Relaxed point defects in GaTe (R3m)

Each is one defect in a periodic cell, named by the atoms that it adds and removes. Nearby atoms may have rearranged, and its site needn't be the most stable one. Unless it was free, the lattice is the bulk crystal's, which may come from another functional.

One interstitial Te atom (Ga24Te25, charge +1, atomic moments summing to 0.6 μB), loosely relaxed in r2SCAN+rVV10:
49
Lattice="-8.1419 2.3504 -8.4593 -2.0355 -8.2263 -8.4593 -10.1773 1.1752 8.4593" pbc="T T T"
Ga -10.158 -5.874 -16.894
Ga -10.163 -5.848 -14.451
Te -10.253 -3.515 -13.145
Te -10.225 -5.977 -9.761
Te -6.129 -5.877 -9.761
Te -8.189 -2.312 -9.79
Te -12.224 -2.439 -9.492
Ga -8.215 -4.687 -8.602
Ga -10.163 -1.105 -8.477
Ga -12.203 -4.855 -8.376
Ga -16.328 -4.864 -8.261
Ga -14.301 -1.355 -8.143
Ga -8.267 -4.615 -6.195
Ga -3.895 -4.598 -6.201
Ga -6.046 -1.123 -6.147
Ga -10.294 -1.047 -6.072
Ga -12.179 -4.703 -5.948
Ga -16.276 -4.778 -5.846
Ga -14.268 -1.224 -5.748
Te -6.087 -5.731 -5.102
Te -8.184 -2.253 -4.975
Te -3.863 -2.222 -5.033
Te -14.164 -5.912 -4.699
Te -10.096 -5.861 -4.748
Te -12.133 -2.357 -4.671
Te -6.16 1.106 -4.692
Te -14.244 1.209 -4.663
Te -10.198 1.237 -4.726
Te -16.358 -2.396 -4.621
Te -6.141 -3.637 -3.128
Te -12.164 -4.734 -1.292
Te -10.113 -1.29 -1.316
Te -14.197 -1.146 -1.346
Te -2.027 -1.127 -1.279
Te -16.28 2.361 -1.258
Te -12.238 2.442 -1.294
Te -6.074 -1.362 -1.046
Te -8.293 -4.82 -0.849
Ga -12.101 0.052 -0.171
Ga -14.199 -3.512 -0.147
Ga -16.272 -0.013 -0.104
Ga -8.201 -0.059 0.025
Ga -4.017 0.053 -0.015
Ga -10.324 -3.509 0.191
Ga -12.015 0.115 2.242
Ga -4.109 -0.105 2.447
Ga -8.113 0.002 2.472
Ga -10.231 -3.476 2.607
Te -10.155 -1.086 3.755

Te in place of one Ga atom (Ga23Te25, charge -6, atomic moments summing to 0.6 μB), loosely relaxed in r2SCAN+rVV10:
48
Lattice="-8.1419 2.3504 -8.4593 -2.0355 -8.2263 -8.4593 -10.1773 1.1752 8.4593" pbc="T T T"
Ga -12.243 -5.222 -14.672
Te -10.273 -3.424 -12.912
Te -10.2 -5.913 -9.751
Te -12.336 -2.369 -9.647
Te -8.189 -2.369 -9.626
Te -6.15 -6.101 -9.378
Ga -10.263 -0.994 -8.552
Ga -12.258 -4.765 -8.495
Ga -8.187 -4.747 -8.392
Ga -14.443 -1.298 -8.349
Ga -16.633 -5.065 -8.235
Ga -4.108 -4.952 -8.205
Te -7.888 1.608 -6.903
Ga -12.202 -4.611 -6.09
Ga -6.101 -0.703 -6.065
Ga -10.027 -0.526 -6.148
Ga -8.111 -4.557 -5.985
Ga -14.303 -1.084 -5.935
Ga -4.075 -4.659 -5.802
Ga -16.427 -4.585 -5.767
Te -14.047 1.415 -5.181
Te -12.138 -2.254 -4.952
Te -8.169 -2.101 -4.973
Te -4.175 -2.213 -4.86
Te -14.167 -5.775 -4.796
Te -10.199 -5.794 -4.82
Te -6.205 -5.663 -4.619
Te -16.312 -2.129 -4.51
Te -10.529 1.12 -4.224
Te -5.756 1.093 -4.152
Te -16.178 2.114 -1.856
Te -2.256 -1.317 -1.786
Te -12.291 -4.709 -1.3
Te -10.261 -1.346 -1.159
Te -12.318 2.317 -1.192
Te -8.312 -4.923 -1.077
Te -14.285 -1.351 -1.125
Te -6.207 -1.306 -1.118
Ga -12.278 -0.047 0.02
Ga -8.23 -0.043 -0.002
Ga -16.276 0.123 -0.048
Ga -10.289 -3.702 0.178
Ga -3.949 -0.426 0.617
Ga -8.155 0.023 2.41
Ga -12.29 0.098 2.44
Ga -10.329 -3.605 2.628
Te -10.239 -1.124 3.622
Ga -10.239 0.877 7.561
